Relaxed structures from a DFT study of these cases:
- Al on Ga's site with added F near the interface of amorphous Al2O3 on amorphous InGaZnO4
- Al on Ga's site near the interface of amorphous Al2O3 on amorphous InGaZnO4

They can include metastable forms and reference structures, such as a clean host or a free molecule. Learned potentials proposed many of the starting structures, and made any amorphous part.

A periodic cell (Al53FGa19In20O158Zn20, charge -1), relaxed in r2SCAN:
271
Lattice="11 0 0 0 11 0 0 0 25.6374" pbc="T T T"
Ga 8.317 3.739 0.33
O 7.609 9.48 0.259
O 0.3 9.911 0.267
In 2.594 3.945 0.507
Zn 6.918 0.241 0.64
Zn 3.588 0.516 0.664
O 5.754 7.188 0.749
Ga 5.721 5.294 1.109
O 8.995 5.312 1.117
In 3.603 7.498 1.099
In 9.438 9.078 1.104
O 5.881 3.216 1.198
In 10.969 6.128 1.173
O 1.402 7.703 1.164
O 3.863 5.375 1.341
O 3.114 2.187 1.62
O 9.096 2.643 1.625
O 3.381 9.78 1.575
Zn -0.001 2.874 1.654
O 0.435 0.956 1.77
Zn 1.509 9.628 1.853
O 0.95 4.453 2.188
O 5.817 0.268 2.301
Ga 5.846 2.081 2.582
O 9.694 7.517 2.576
O 8.864 10.544 2.565
O 6.427 5.525 2.903
Zn 8.485 5.785 2.979
O 4.335 7.683 3.12
Ga 10.436 0.282 3.15
Ga 2.899 1.996 3.413
In 4.368 9.861 3.444
Zn 8.884 2.818 3.536
O 0.469 9.699 3.521
O 1.117 6.685 3.748
O 7.193 2.014 3.845
O 4.641 2.647 3.9
Zn 5.025 4.66 4.008
Ga 1.375 4.831 3.975
Ga 10.809 7.954 4
O 2.987 0.321 4.095
In 7.495 10.897 4.243
O 1.679 2.95 4.348
O 9.352 4.507 4.265
Zn 2.932 7.097 4.331
In 6.093 7.305 4.304
O 6.116 9.376 4.434
O 10.116 1.427 4.549
O 3.234 5.147 4.582
O 7.982 6.876 5.033
Zn 1.702 10.202 5.014
O 3.031 8.824 5.168
Ga 5.737 2.36 5.534
Zn 0.138 2.844 5.645
O 6.195 4.17 5.556
O 8.841 10.053 5.631
O 10.741 8.077 5.811
O 0.842 4.8 5.87
O 6.678 0.887 6.03
In 8.281 4.946 5.971
O 5.107 6.774 6.119
In 2.799 3.958 6.356
O 4.149 2.258 6.589
In 9.832 0.478 6.735
Zn 0.315 6.415 6.729
In 8.743 8.193 6.664
O 0.883 10.694 6.692
In 3.963 8.266 6.956
O 9.73 2.593 7.075
Zn 2.768 0.828 7.17
O 1.509 2.449 7.173
Zn 5.645 5.335 7.388
O 9.441 6.206 7.379
O 4.253 10.352 7.379
O 1.811 7.5 7.56
Ga 0.828 9.113 7.701
O 7.431 4.401 7.814
O 7.045 8.757 7.786
In 6.408 10.792 7.757
O 3.973 4.462 8.019
O 8.446 0.382 8.365
In 8.069 2.53 8.54
O 10.146 8.881 8.462
Ga 4.372 2.676 8.565
O 6.044 1.877 8.67
In 0.25 3.018 8.768
Zn 8.556 5.481 9.022
O 4.271 8.226 9.046
O 3.335 1.121 9.138
O 2.006 9.664 9.092
O 5.908 6.036 9.297
Ga 3.895 10.102 9.306
O 10.941 1.05 9.391
Zn 2.207 7.58 9.535
In 6.353 8.083 9.631
O 9.469 3.814 9.659
O 5.723 10.35 9.903
Zn 1.612 0.367 10.027
O 1.636 3.96 9.984
Ga 9.915 7.951 10.066
O 8.281 7.01 10.205
Ga 4.602 5.307 10.33
In 9.398 0.16 10.4
O 4.466 3.439 10.403
O 0.42 6.98 10.409
Zn 6.034 1.318 10.557
O 7.956 1.69 10.65
O 3.148 6.473 10.813
Ga 2.796 3.03 11.165
O 9.291 9.296 11.244
F 0.791 10.012 11.4
O 3.443 9.33 11.466
O 2.129 1.41 11.592
In 1.107 5.336 11.575
In 9.146 3.009 11.707
Al 4.182 7.547 11.926
O 5.298 5.995 12.034
Zn 7.435 6.334 11.975
O 5.813 8.428 12.017
O 5.159 1.197 12.239
Zn 5.065 10.292 12.206
O 10.992 3.574 12.289
O 8.099 4.63 12.438
O 10.053 0.977 12.5
O 2.734 4.23 12.554
Ga 1.981 9.204 12.686
Ga 0.872 1.201 12.875
Ga 9.666 8.934 13.03
O 8.232 7.72 13.278
O 0.417 8.268 13.312
Zn 4.342 4.8 13.355
O 3.209 7.738 13.391
O 0.424 5.607 13.577
Ga 5.937 1.987 13.659
O 7.797 2.182 13.721
Ga 6.629 8.456 13.783
O 1.665 10.7 13.757
O 5.862 3.795 13.96
O 6.309 10.239 14.026
Al 0.062 3.946 14.085
Al 7.715 4.068 14.067
O 0.755 2.27 14.356
O 9.537 9.996 14.529
Al 0.562 6.998 14.554
In 9.368 1.136 14.731
O 9.403 3.758 14.844
O 7.42 5.583 15.041
O 4.088 5.717 15.184
Al 3.565 7.521 15.166
O 5.683 7.63 15.207
O 5.367 1.468 15.386
O 3.211 9.304 15.479
Al 1.866 10.448 15.476
O 1.943 6.771 15.571
O 10.176 7.283 15.585
Al 6.29 10.971 15.632
O 3.057 3.372 15.772
Al 5.768 5.763 15.805
O 0.695 4.234 15.922
Al 2.434 5.052 16.009
Al 8.603 6.539 16.028
Al 9.815 9.027 16.018
Al 1.391 2.467 16.083
O 7.916 0.362 16.202
O 2.221 0.919 16.318
O 8.154 8.307 16.31
O 0.474 9.7 16.348
Al 4.596 2.777 16.4
O 10.504 1.886 16.547
Al 9.763 3.58 16.68
O 5.606 9.809 16.748
O 5.694 4.171 16.753
Al 6.493 8.252 16.968
Al 3.957 9.361 17.088
O 8.034 2.875 17.233
O 8.94 5.187 17.156
O 4.01 7.614 17.23
O 6.673 6.421 17.347
Al 7.251 4.417 17.599
Al 7.923 1.21 17.76
O 2.497 5.267 17.782
O 4.279 1.979 17.927
O 1.547 2.609 18.032
O 2.8 10.2 17.983
Al 1.022 9.629 18.093
Al 2.645 1.053 18.195
Al 2.805 6.921 18.351
O 10.317 3.55 18.485
O 1.386 7.951 18.479
O 6.481 0.613 18.582
Al 10.87 1.816 18.642
O 10.217 9.141 18.578
Al 1.196 4.332 18.662
O 6.792 8.545 18.702
O 0.852 0.253 18.839
O 9.289 0.843 18.809
O 0.144 5.758 18.92
Al 9.465 5.082 19.213
Al 7.229 6.843 19.163
O 7.485 4.803 19.314
O 8.974 6.873 19.301
Al 10.733 7.469 19.255
Al 5.119 1.592 19.484
Al 6.342 10.076 19.644
Al 9.431 10.299 19.682
O 3.357 0.98 19.944
O 4.678 9.356 19.87
O 3.466 6.757 19.966
O 1.931 4.243 20.343
O 5.963 6.44 20.343
O 0.45 1.956 20.448
O 5.995 2.891 20.447
O 7.917 10.068 20.497
Al 0.944 0.224 20.733
Al 6.165 4.692 20.805
Al 4.89 7.832 20.846
O 5.658 0.451 20.862
O 9.762 4.746 20.945
O 2.053 9.784 20.864
Al 3.753 10.495 20.91
O 0.126 7.521 20.99
Al 2.956 5.512 21.084
O 10.394 10.429 21.112
Al 1.321 3.015 21.488
O 4.391 4.636 21.68
Al 6.612 1.715 21.817
Al 0.038 5.823 21.806
Al 1.681 8.187 21.8
O 6.209 8.591 21.864
O 3.565 8.173 22.083
O 1.788 6.264 22.168
Al 7.574 9.587 22.17
O 8.284 2.368 22.255
O 7.205 4.898 22.321
Al 8.891 4.22 22.411
O 1.007 0.493 22.542
O 2.71 2.481 22.528
O 0.412 3.964 22.637
O 3.899 10.934 22.733
Al 4.16 3.408 22.938
Al 10.606 10.251 22.895
O 7.014 0.118 23.031
O 9.076 9.089 23.02
O 5.642 2.462 23.129
O 9.786 5.967 23.097
Al 2.496 0.853 23.3
O 0.775 8.873 23.299
Al 4.172 7.91 23.687
Al 5.37 10.8 23.734
Al 6.601 5.778 23.751
O 5.031 6.426 23.756
Al 9.282 7.48 23.799
Al 8.705 1.713 23.872
O 10.012 0.536 24.207
O 9.326 3.547 24.226
Al 0.117 3.916 24.339
O 7.607 7.159 24.28
O 5.319 9.148 24.399
O 4.079 3.491 24.706
O 2.829 8.026 24.801
O 2.169 0.522 24.962
Al 5.736 2.664 25.026
Al 1.059 8.392 25.035
O 6.72 4.598 25.121
O 5.207 0.832 25.195
O 7.518 1.953 25.19
O 1.011 5.134 25.221
O 10.287 7.664 25.258
Al 6.568 8.222 25.26
O 0.601 2.564 25.363
Al 0.468 0.736 25.521

A periodic cell (Al53FGa19In20O158Zn20, charge -1), relaxed in r2SCAN:
271
Lattice="11 0 0 0 11 0 0 0 25.6374" pbc="T T T"
O 7.599 9.496 0.22
O 0.298 9.934 0.243
Ga 8.315 3.752 0.309
In 2.58 3.96 0.496
Zn 6.942 0.254 0.687
Zn 3.569 0.555 0.689
O 5.742 7.191 0.662
Ga 5.708 5.302 1.078
O 9.002 5.328 1.069
In 3.608 7.53 1.065
O 1.418 7.736 1.122
In 9.434 9.113 1.065
O 5.854 3.227 1.172
In 10.976 6.158 1.163
O 3.854 5.402 1.298
O 3.08 2.215 1.632
O 9.081 2.662 1.608
Zn 10.983 2.897 1.642
O 3.367 9.814 1.575
O 0.403 0.979 1.748
Zn 1.494 9.658 1.843
O 0.942 4.468 2.154
O 5.81 0.294 2.323
O 9.653 7.541 2.512
O 8.813 10.594 2.503
Ga 5.822 2.115 2.574
O 6.418 5.548 2.854
Zn 8.465 5.805 2.928
Ga 10.387 0.313 3.123
O 4.345 7.707 3.061
Ga 2.856 2.035 3.431
Zn 8.876 2.855 3.524
O 0.409 9.723 3.473
In 4.307 9.892 3.471
O 1.069 6.711 3.642
O 7.179 2.074 3.82
O 4.61 2.688 3.872
Ga 1.323 4.869 3.949
Ga 10.751 7.966 3.946
Zn 5 4.705 3.973
O 2.909 0.359 4.122
O 9.37 4.553 4.221
Zn 2.902 7.106 4.215
In 7.44 10.936 4.203
O 1.618 2.999 4.337
In 6.085 7.339 4.266
O 6.072 9.404 4.428
O 10.098 1.462 4.521
O 3.197 5.179 4.516
O 7.969 6.915 4.995
Zn 1.607 10.177 5.01
O 2.965 8.829 5.05
Ga 5.705 2.427 5.509
O 6.179 4.232 5.512
Zn 0.103 2.928 5.646
O 8.802 10.115 5.594
O 10.682 8.119 5.731
O 0.827 4.918 5.851
In 8.317 5.002 5.94
O 6.591 0.91 5.958
O 5.041 6.808 6.034
In 2.764 4.077 6.347
O 4.094 2.36 6.517
In 8.726 8.255 6.644
In 9.809 0.54 6.691
Zn 0.31 6.546 6.73
O 0.869 10.748 6.707
In 3.897 8.306 6.856
Zn 2.708 0.942 7.008
O 9.7 2.648 7.038
O 1.467 2.57 7.158
O 4.121 10.425 7.198
Zn 5.646 5.377 7.293
O 9.434 6.275 7.357
O 1.779 7.671 7.557
O 7.452 4.433 7.746
O 7.011 8.817 7.748
In 6.374 10.853 7.699
Ga 0.831 9.27 7.864
O 3.966 4.531 7.995
O 8.416 0.428 8.31
In 8.048 2.584 8.523
Ga 4.339 2.73 8.496
O 10.124 8.929 8.467
O 6.019 1.959 8.559
In 0.233 3.095 8.786
O 4.182 8.356 8.928
O 3.26 1.203 9.003
Zn 8.509 5.532 8.99
O 5.95 6.088 9.141
Ga 3.837 10.245 9.092
O 10.912 1.086 9.33
O 1.941 9.786 9.314
Zn 2.282 7.605 9.544
In 6.278 8.129 9.577
O 9.454 3.858 9.66
O 5.589 10.52 9.732
Zn 1.618 0.588 9.996
O 1.634 3.981 10.044
Ga 9.957 7.917 10.052
Ga 4.72 5.288 10.23
O 8.324 7.021 10.203
In 9.322 0.187 10.326
O 0.493 6.976 10.335
O 4.486 3.41 10.35
Zn 5.954 1.382 10.5
O 7.887 1.752 10.587
O 3.307 6.443 10.675
Ga 2.841 3.085 11.205
O 9.526 9.33 11.219
O 2.159 1.439 11.613
In 1.215 5.418 11.625
O 5.779 8.448 11.581
In 9.139 3.002 11.701
O 3.303 9.198 11.81
O 5.433 5.871 11.905
Zn 7.442 6.319 11.944
Al 4.2 7.496 11.931
O 5.2 1.127 12.232
Zn 5 10.212 12.233
O 9.999 0.939 12.286
O 0.061 3.399 12.337
O 8.167 4.631 12.508
O 2.809 4.268 12.604
Ga 0.743 1.396 12.787
F 2.29 7.072 12.831
Ga 9.486 8.933 13.029
Ga 2 9.185 13.094
O 8.009 7.77 13.255
O 0.269 8.352 13.322
Zn 4.463 4.894 13.378
O 0.172 5.574 13.47
Ga 5.966 1.929 13.655
O 7.838 2.139 13.74
O 4.549 7.621 13.652
O 1.363 10.825 13.713
Ga 6.305 8.268 13.862
O 5.885 3.736 13.981
Al 10.969 3.937 14.118
Al 7.705 4.049 14.113
O 6.144 10.099 14.071
O 0.496 2.182 14.434
Al 0.58 6.954 14.403
O 9.399 9.986 14.538
In 9.362 1.102 14.812
O 9.35 3.759 14.949
O 2.812 9.113 14.884
O 7.426 5.533 15.152
O 4.162 5.674 15.328
Al 3.648 7.511 15.261
O 5.348 1.417 15.369
O 1.984 6.666 15.399
Al 1.78 10.451 15.431
O 10.212 7.214 15.499
O 5.889 7.575 15.605
O 3.062 3.316 15.739
Al 6.19 10.879 15.658
O 0.731 4.224 15.846
Al 2.473 5.003 15.948
Al 9.833 8.95 15.928
Al 5.809 5.761 15.987
Al 8.692 6.46 16.049
Al 1.355 2.468 16.061
O 7.819 0.335 16.235
O 2.17 0.922 16.25
O 0.394 9.705 16.345
Al 4.608 2.742 16.375
O 8.312 8.205 16.514
O 10.467 1.875 16.647
Al 9.681 3.527 16.759
O 5.7 4.109 16.841
O 5.569 9.756 16.877
Al 6.645 8.249 17.073
O 3.824 7.688 17.218
O 8.011 2.844 17.34
O 8.954 5.163 17.262
O 6.675 6.316 17.574
Al 7.234 4.397 17.711
O 2.448 5.225 17.735
O 2.732 10.163 17.738
Al 7.878 1.155 17.803
Al 4.176 9.293 17.847
O 4.279 1.898 17.889
O 1.553 2.588 18.008
Al 2.62 1.018 18.105
Al 0.968 9.601 18.055
Al 2.69 6.86 18.308
O 10.35 3.546 18.524
O 1.349 7.948 18.518
Al 10.871 1.788 18.611
O 6.479 0.537 18.688
Al 1.178 4.297 18.652
O 10.223 9.121 18.669
O 0.867 0.225 18.819
O 9.292 0.835 18.812
O 6.802 8.501 18.827
O 0.166 5.756 18.98
Al 9.493 5.055 19.266
Al 7.25 6.779 19.268
Al 10.713 7.466 19.322
O 7.512 4.722 19.442
O 8.981 6.831 19.43
Al 5.091 1.517 19.46
O 4.562 9.331 19.64
Al 9.472 10.327 19.703
Al 6.38 9.992 19.837
O 3.326 0.898 19.884
O 3.479 6.72 19.896
O 1.954 4.218 20.321
O 0.47 1.94 20.433
O 5.964 6.391 20.431
O 5.964 2.8 20.46
O 7.986 10.214 20.567
Al 0.981 0.221 20.712
Al 4.853 7.772 20.742
Al 6.168 4.615 20.826
O 5.542 0.357 20.899
O 2.069 9.767 20.861
Al 3.754 10.486 20.943
O 9.807 4.689 20.989
Al 2.98 5.479 21.046
O 0.124 7.501 21.05
O 10.446 10.418 21.121
Al 1.34 2.999 21.471
O 6.196 8.794 21.502
O 4.398 4.588 21.656
Al 6.591 1.655 21.817
Al 0.083 5.787 21.836
Al 1.677 8.187 21.792
O 3.619 8.22 22.005
O 1.855 6.28 22.142
O 8.262 2.332 22.246
Al 7.597 9.619 22.176
O 7.205 4.848 22.334
Al 8.873 4.171 22.401
O 1.019 0.5 22.538
O 2.732 2.45 22.494
O 0.514 3.99 22.645
O 3.868 10.913 22.772
Al 4.159 3.381 22.927
Al 10.629 10.267 22.89
O 6.991 0.112 23.03
O 9.078 9.087 23.012
O 5.625 2.409 23.133
O 9.826 5.945 23.124
Al 2.488 0.862 23.317
O 0.792 8.886 23.291
O 5.045 6.439 23.633
Al 4.169 7.909 23.633
Al 6.601 5.767 23.729
Al 9.308 7.471 23.777
Al 5.352 10.826 23.75
Al 8.705 1.715 23.868
O 10.01 0.541 24.197
O 9.333 3.534 24.186
O 7.605 7.175 24.197
Al 0.118 3.954 24.326
O 5.379 9.124 24.263
O 4.073 3.487 24.691
O 2.85 8.059 24.757
O 2.161 0.554 24.978
Al 5.723 2.648 25.026
Al 1.068 8.416 25.022
O 6.717 4.613 25.108
O 5.202 0.819 25.225
O 7.513 1.959 25.181
O 1.016 5.171 25.206
O 10.29 7.687 25.24
Al 6.586 8.23 25.21
O 0.591 2.595 25.347
Al 0.457 0.765 25.516

A periodic cell (Al53FGa19In20O158Zn20, charge -1), relaxed in r2SCAN:
271
Lattice="11 0 0 0 11 0 0 0 25.6374" pbc="T T T"
O 7.563 9.458 0.196
O 0.281 9.892 0.19
Ga 8.314 3.779 0.294
In 2.569 3.941 0.477
Zn 6.965 0.244 0.685
Zn 3.564 0.543 0.712
O 5.691 7.167 0.671
In 9.407 9.054 1.021
Ga 5.669 5.278 1.096
O 8.924 5.364 1.098
In 3.551 7.497 1.11
O 1.362 7.699 1.132
O 5.782 3.229 1.162
In 10.925 6.12 1.205
O 3.813 5.381 1.298
O 9.141 2.688 1.537
Zn 0.038 2.873 1.616
O 3.337 9.776 1.564
O 0.416 0.944 1.679
O 3.053 2.219 1.662
Zn 1.457 9.643 1.811
O 0.938 4.457 2.213
O 5.752 0.284 2.303
O 8.762 10.604 2.353
O 9.633 7.54 2.547
Ga 5.772 2.12 2.567
O 6.349 5.537 2.885
Ga 10.339 0.285 2.997
Zn 8.404 5.839 2.989
O 4.231 7.683 3.135
Zn 8.88 2.917 3.448
O 0.368 9.723 3.444
Ga 2.808 2.054 3.464
In 4.221 9.863 3.485
O 7.224 2.051 3.664
O 1.076 6.732 3.72
O 4.585 2.649 3.925
O 2.842 0.345 4.044
Zn 4.997 4.668 4.038
Ga 1.345 4.889 4
Ga 10.747 7.985 3.969
In 7.321 10.918 4.018
O 9.36 4.589 4.214
O 10.106 1.489 4.341
In 5.975 7.318 4.335
Zn 2.867 7.138 4.415
O 5.993 9.383 4.404
O 1.628 3.019 4.466
O 3.212 5.189 4.602
O 7.853 6.816 5.026
Zn 1.553 10.276 5.01
O 2.903 8.896 5.208
O 8.646 10.018 5.395
Ga 5.591 2.387 5.594
O 6.152 4.161 5.584
Zn 0.054 3.062 5.75
O 10.635 8.131 5.769
O 6.624 0.932 5.851
O 0.858 4.968 5.928
In 8.296 4.853 5.993
O 4.98 6.924 6.185
In 9.583 0.642 6.251
In 2.739 4.046 6.433
In 8.636 8.185 6.537
O 0.529 10.805 6.529
O 4.006 2.28 6.65
O 9.35 2.798 6.654
Zn 0.303 6.588 6.812
In 3.838 8.426 7.045
O 1.32 2.586 7.305
O 9.425 6.286 7.35
O 4.415 10.475 7.294
Zn 2.537 1.018 7.402
Zn 5.652 5.527 7.423
In 6.494 10.832 7.591
O 1.685 7.803 7.712
O 7.121 8.823 7.84
Ga 0.735 9.431 7.78
O 7.382 4.565 7.889
O 4.024 4.551 7.981
O 8.527 0.498 8.065
O 6.162 1.917 8.528
In 8.124 2.632 8.451
Ga 4.541 2.828 8.547
O 2.092 10.475 8.597
O 10.144 9.091 8.692
Zn 8.643 5.572 9.025
In 0.38 3.006 9.133
O 4.047 8.543 9.18
Ga 4.016 10.458 9.153
O 5.806 6.298 9.288
O 3.592 1.386 9.398
O 9.5 3.792 9.584
Zn 2.177 7.671 9.692
In 6.316 8.259 9.713
O 10.951 1.109 9.824
O 5.836 10.445 9.824
In 9.334 10.872 9.919
O 1.969 3.86 10.024
O 8.361 7.064 10.244
Ga 10.078 7.906 10.198
O 0.429 6.689 10.315
Zn 1.549 0.147 10.364
O 4.784 3.525 10.369
Ga 4.73 5.37 10.432
Zn 6.132 1.346 10.504
O 8.077 1.498 10.54
F 1.162 9.221 10.677
O 3.24 6.516 10.867
Ga 3.143 2.794 11.112
O 9.561 9.341 11.332
In 1.42 5.261 11.586
O 2.198 1.314 11.718
In 9.187 2.788 11.705
O 3.473 9.332 11.92
Zn 7.575 6.272 11.951
Al 4.255 7.568 12.029
O 5.879 8.497 11.973
O 10.984 3.678 12.104
O 5.449 6.039 12.082
O 5.22 1.282 12.209
O 8.157 4.509 12.381
Zn 5.048 10.373 12.379
O 3.013 4.081 12.459
O 10.155 1.136 12.844
Ga 0.992 1.288 13.085
Ga 9.787 8.897 13.099
O 8.305 7.694 13.262
Ga 2.28 9.107 13.314
Zn 4.378 4.924 13.435
O 0.554 8.223 13.411
O 3.356 7.329 13.509
Ga 5.939 2.064 13.681
O 0.753 5.52 13.659
O 7.8 2.187 13.79
Ga 6.692 8.423 13.751
Al 0.029 3.957 13.858
O 1.501 10.733 13.934
O 5.905 3.862 14.019
Al 7.784 4.061 14.049
O 6.282 10.193 14.053
O 1.043 2.611 14.339
Al 0.688 6.925 14.633
O 9.502 9.897 14.591
In 9.314 1.028 14.8
O 9.514 3.87 14.813
O 7.491 5.558 15.048
O 3.104 9.213 15.102
O 5.767 7.603 15.227
Al 3.671 7.498 15.318
O 5.33 1.446 15.363
O 4.155 5.684 15.365
O 10.238 7.189 15.582
Al 1.948 10.418 15.664
Al 6.199 10.924 15.656
Al 5.855 5.668 15.831
O 2.001 6.758 15.753
O 3.086 3.392 15.861
Al 8.677 6.459 16.042
Al 9.859 8.932 16.041
Al 1.412 2.521 16.107
Al 2.505 5.047 16.121
O 7.84 0.276 16.226
O 2.247 0.987 16.308
O 10.547 1.866 16.413
Al 4.611 2.741 16.421
O 0.72 4.254 16.4
O 8.229 8.208 16.38
O 0.472 9.644 16.394
Al 9.869 3.568 16.663
O 5.764 4.076 16.783
O 5.55 9.747 16.787
Al 6.539 8.207 16.924
O 8.093 2.775 17.205
O 8.939 5.117 17.197
O 3.986 7.668 17.293
O 6.655 6.378 17.371
Al 7.304 4.282 17.619
O 2.738 10.151 17.704
Al 7.921 1.129 17.773
Al 4.212 9.312 17.846
O 4.31 1.899 17.928
O 2.616 5.216 17.889
O 1.545 2.522 18.112
Al 0.99 9.562 18.107
Al 2.642 1.03 18.157
Al 2.772 6.883 18.344
O 10.291 3.465 18.524
Al 1.139 4.311 18.485
O 6.506 0.519 18.65
O 1.391 7.927 18.57
O 10.201 9.067 18.59
Al 10.903 1.778 18.719
O 6.766 8.494 18.709
O 9.341 0.79 18.762
O 0.105 5.734 18.843
O 0.872 0.176 18.869
Al 7.211 6.772 19.138
Al 9.466 5.016 19.216
O 7.473 4.705 19.329
O 8.943 6.805 19.35
Al 10.7 7.409 19.274
Al 5.13 1.488 19.474
O 4.57 9.332 19.634
Al 9.492 10.279 19.672
Al 6.398 9.953 19.792
O 3.353 0.863 19.896
O 3.474 6.755 19.963
O 1.847 4.255 20.296
O 5.96 6.373 20.341
O 0.44 1.882 20.504
O 5.993 2.78 20.452
O 8.002 10.165 20.526
Al 0.981 0.168 20.754
Al 6.157 4.604 20.771
Al 4.859 7.748 20.756
O 5.583 0.331 20.882
O 9.784 4.68 20.946
O 2.076 9.731 20.854
Al 2.944 5.453 21.02
O 0.123 7.44 20.998
Al 3.768 10.445 20.957
O 10.447 10.345 21.109
Al 1.314 3.02 21.446
O 6.217 8.755 21.465
O 4.374 4.554 21.603
Al 6.596 1.639 21.824
Al 0.076 5.755 21.813
Al 1.677 8.144 21.773
O 3.631 8.248 22.02
Al 7.594 9.603 22.15
O 1.853 6.263 22.154
O 8.261 2.323 22.252
O 7.186 4.84 22.292
Al 8.866 4.179 22.382
O 2.696 2.438 22.47
O 1.019 0.411 22.571
O 0.479 3.989 22.636
O 3.881 10.925 22.761
Al 4.141 3.361 22.896
Al 10.612 10.207 22.893
O 6.981 0.084 23.021
O 9.058 9.055 23.005
O 5.613 2.4 23.12
O 9.789 5.92 23.083
Al 2.488 0.85 23.314
O 0.761 8.806 23.271
O 5.021 6.409 23.596
Al 4.137 7.876 23.647
Al 6.574 5.733 23.706
Al 9.271 7.434 23.764
Al 5.347 10.803 23.762
Al 8.7 1.714 23.878
O 9.994 0.523 24.181
O 9.32 3.535 24.187
O 7.571 7.139 24.193
Al 0.105 3.936 24.321
O 5.347 9.095 24.259
O 4.045 3.47 24.661
O 2.82 8 24.774
O 2.18 0.535 24.977
Al 5.708 2.642 25.014
Al 1.039 8.35 25.01
O 6.692 4.584 25.09
O 5.192 0.809 25.226
O 7.496 1.949 25.182
O 0.967 5.148 25.237
O 10.254 7.632 25.229
Al 6.546 8.192 25.208
O 0.616 2.57 25.304
Al 0.458 0.731 25.467
